Relaxed surfaces of Tl2WO4 (C2)

Miller indices refer to the conventional cell with roughly a = 10.5 Å, b = 6.5 Å, c = 8.1 Å, beta = 91.6°. A slab's termination, or an adsorbate's site, needn't be the most stable one. Unless it was free, the lattice is the bulk crystal's, which may come from another functional.

A (001) slab (32 O, 16 Tl and 8 W atoms), relaxed in r2SCAN with the first 22 atoms held:
56
Lattice="6.5153 0 0 0 10.5184 0 0 0 30.8548" pbc="T T F"
W 3.366 1.852 12.945
W 0.109 7.111 12.945
O 4.701 0.672 12.979
O 1.443 5.932 12.979
O 2.023 1.087 13.836
O 3.863 3.353 13.777
O 5.281 6.346 13.836
O 0.605 8.612 13.777
Tl 6.493 3.704 13.962
Tl 3.235 8.963 13.962
Tl 6.511 0.211 15.427
Tl 3.253 5.47 15.427
Tl 3.235 1.977 16.893
Tl 6.493 7.236 16.893
O 5.281 4.594 17.019
O 2.023 9.853 17.019
O 0.605 2.328 17.078
O 3.863 7.587 17.078
W 0.109 3.829 17.91
O 1.443 5.008 17.876
W 3.366 9.088 17.91
O 4.701 10.268 17.876
Tl 6.446 0.013 7.668
Tl 3.221 2.112 8.841
Tl 6.26 6.84 8.824
O 1.931 9.746 8.932
O 0.482 2.021 8.993
O 3.713 7.437 9.128
O 5.197 4.334 9.16
O 4.733 10.131 9.56
O 1.425 4.661 9.813
W 3.326 9.032 9.788
W 0.073 3.517 9.905
Tl 3.455 5.441 11.246
O 2.838 2.198 11.273
O 6.12 7.468 11.272
Tl 0.257 0.066 11.479
O 2.884 8.854 11.5
O 6.146 3.106 11.578
O 2.888 2.575 19.277
Tl 3.515 5.615 19.376
O 6.142 7.346 19.354
Tl 0.197 0.239 19.609
O 6.096 3.483 19.582
O 2.862 8.731 19.583
O 4.682 1.02 21.042
W 3.33 2.164 20.95
W 0.069 7.168 21.067
O 1.475 6.068 21.295
O 1.94 1.347 21.694
O 0.455 8.763 21.727
O 3.74 3.66 21.862
O 5.189 6.453 21.923
Tl 6.479 3.569 22.014
Tl 3.002 9.36 22.031
Tl 3.188 5.668 23.187

A (001) slab (16 O, 8 Tl and 4 W atoms), relaxed in r2SCAN with the first 9 atoms held:
28
Lattice="6.1864 0 0 2.7556 5.5388 0 0 0 29.3896" pbc="T T F"
W 2.84 1.887 12.945
O 3.14 3.642 12.979
O 4.197 1.148 13.836
O 1.302 1.518 13.777
Tl 5.805 3.569 13.962
Tl 8.765 5.424 15.427
Tl 2.802 1.709 16.893
O 5.687 2.07 17.019
O 6.644 4.827 17.078
Tl 8.872 5.464 7.699
O 6.743 4.855 8.744
O 5.61 2.119 8.825
Tl 2.821 1.802 8.972
W 5.695 3.708 9.647
O 4.017 4.339 9.649
O 2.832 1.237 11.262
O 6.327 3.454 11.263
Tl 5.929 0.216 11.754
O 3.865 4.216 17.495
W 5.527 3.658 17.841
O 2.598 1.395 19.16
O 5.847 3.507 19.567
Tl 8.447 5.512 19.883
W 2.588 1.726 20.926
O 2.994 3.428 21.267
O 0.983 1.34 21.578
O 3.811 0.683 21.674
Tl 5.597 3.531 22.175

A (111) slab (24 O, 12 Tl and 6 W atoms), relaxed in r2SCAN with the first 17 atoms held:
42
Lattice="6.1864 0 0 -2.9348 9.8408 0 0 0 28.4484" pbc="T T F"
Tl 2.792 0.268 11.905
Tl -0.405 3.326 12.008
Tl 2.778 6.793 12.168
O -0.742 7.64 12.673
O 2.183 8.738 13.664
O 4.695 1.785 13.884
O 1.228 0.73 13.998
O 1.095 5.768 13.953
W -0.443 6.661 14.129
O 4.386 5.506 14.223
Tl 2.574 3.479 14.343
W 5.71 0.407 14.399
O -0.416 7.647 15.612
O 5.653 0.25 16.176
Tl 2.613 6.929 16.44
Tl 2.35 0.146 16.543
Tl -0.652 3.613 16.703
Tl 0.072 3.503 7.445
Tl 0.02 9.83 7.574
O 5.743 1.102 8.065
O 2.601 1.991 8.924
O 4.493 4.235 9.012
O 1.585 4.648 9.28
O -1.698 8.897 9.302
W 5.925 0.027 9.47
O 1.544 8.812 9.491
W 2.959 3.576 9.653
Tl -0.223 6.77 10.028
O -0.195 0.973 10.968
O 3.15 3.396 11.411
O 2.16 4.367 16.966
O -1.356 5.646 17.9
O 3.901 2.487 18.333
O -1.614 8.508 18.289
O 1.002 2.277 18.493
W 2.379 3.413 18.47
O 1.023 7.231 18.727
W -0.756 7.033 18.856
Tl 5.51 0.391 18.985
O 2.35 4.434 19.909
O -1.207 6.779 20.534
Tl 2.324 6.59 21.005

A (110) slab (16 O, 8 Tl and 4 W atoms), relaxed in r2SCAN with the first 13 atoms held:
28
Lattice="6.1864 0 0 -0.1792 8.0582 0 0 0 26.0248" pbc="T T F"
W 5.923 2.434 11.149
Tl 5.781 6.542 11.272
O 1.274 1.597 11.506
O 5.949 4.083 11.82
O 4.565 1.532 11.876
Tl 2.792 3.956 12.908
Tl 2.574 7.982 13.116
O 4.695 6.323 13.69
O 1.228 5.516 14.378
O 2.192 2.347 14.932
W 5.71 5.474 14.891
Tl 5.713 1.363 14.991
O 5.118 3.812 15.133
Tl 6.011 4.289 7.51
O 1.453 5.943 8.496
O 4.387 5.677 8.711
O 5.659 2.492 9.395
Tl 2.969 1.293 9.523
W 2.814 5.444 9.515
O 2.6 3.727 9.913
O 2.834 6.393 11.038
O 5.639 6.371 16.437
W 2.464 2.268 16.684
Tl 2.432 6.23 16.654
O 3.981 1.364 17.014
O 1.08 1.333 17.32
O 2.469 3.901 17.373
Tl 5.341 8.042 18.431

A (20-1) slab (48 O, 24 Tl and 12 W atoms), relaxed in r2SCAN with the first 34 atoms held:
84
Lattice="10.0509 0 0 4.2234 12.3272 0 0 0 28.1101" pbc="T T F"
Tl 6.796 0.861 11.827
Tl 5.048 5.182 11.781
Tl 8.908 7.025 11.827
Tl 7.16 11.345 11.781
Tl 10.827 3.202 11.873
Tl 12.938 9.365 11.873
O 11.706 5.68 12.269
O 13.818 11.844 12.269
O 6.48 3.142 13.146
O 8.592 9.305 13.146
O 9.219 4.181 13.555
O 11.331 10.345 13.555
O 6.869 5.839 13.952
W 11.954 6.12 13.983
O 8.981 12.002 13.952
W 14.066 12.284 13.983
Tl 3.699 2.181 14.055
W 7.533 4.191 14.127
Tl 5.811 8.345 14.055
W 9.644 10.355 14.127
O 1.326 0.851 14.158
O 3.438 7.014 14.158
O 8.505 0.983 14.555
O 10.616 7.146 14.555
O 2.091 4.645 14.964
O 4.203 10.809 14.964
O 7.459 3.692 15.841
O 9.57 9.855 15.841
Tl 6.634 1.195 16.237
Tl 8.746 7.358 16.237
Tl 10.494 3.038 16.283
Tl 4.473 5.379 16.329
Tl 12.605 9.201 16.283
Tl 6.585 11.542 16.329
Tl 6.628 0.821 7.066
Tl 8.738 6.836 7.189
O 9.951 8.995 7.845
O 7.821 2.819 7.864
Tl 6.956 11.012 7.906
O 6.903 7.891 8.444
O 4.82 1.624 8.464
O 11.368 11.228 9.079
O 9.096 5.107 9.185
W 10.179 9.928 9.327
O 2.237 0.781 9.426
W 8 3.711 9.387
Tl 12.006 5.994 9.494
O 4.223 7.269 9.487
Tl 9.679 0.076 9.624
W 3.592 1.926 9.706
O 3.005 3.602 9.709
W 5.702 8.211 9.715
O 5.362 9.979 9.672
O 8.599 10.669 9.773
O 6.431 4.285 9.969
O 8.686 2.568 10.6
O 10.736 8.837 10.627
O 4.241 1.528 11.325
O 6.364 7.761 11.313
O 2.908 1.953 16.734
O 5.044 8.292 16.764
O 10.073 5.572 17.497
O 12.255 11.706 17.511
O 2.854 5.773 18.102
W 3.621 1.929 18.376
O 5.109 2.896 18.367
W 5.795 8.214 18.383
O 5.028 11.883 18.352
O 7.171 9.374 18.475
Tl 9.808 10.331 18.463
Tl 7.424 4.171 18.608
O 6.349 6.555 18.617
O 3.972 0.207 18.742
W 11.279 6.14 18.697
W 13.375 12.263 18.794
O 11.141 7.916 18.901
O 8.993 1.689 19
O 2.43 2.523 19.545
O 4.624 8.712 19.626
O 10.968 5.313 20.235
Tl 6.536 11.17 20.23
O 12.977 11.416 20.294
Tl 12.628 8.966 20.935
Tl 10.569 3.005 20.963
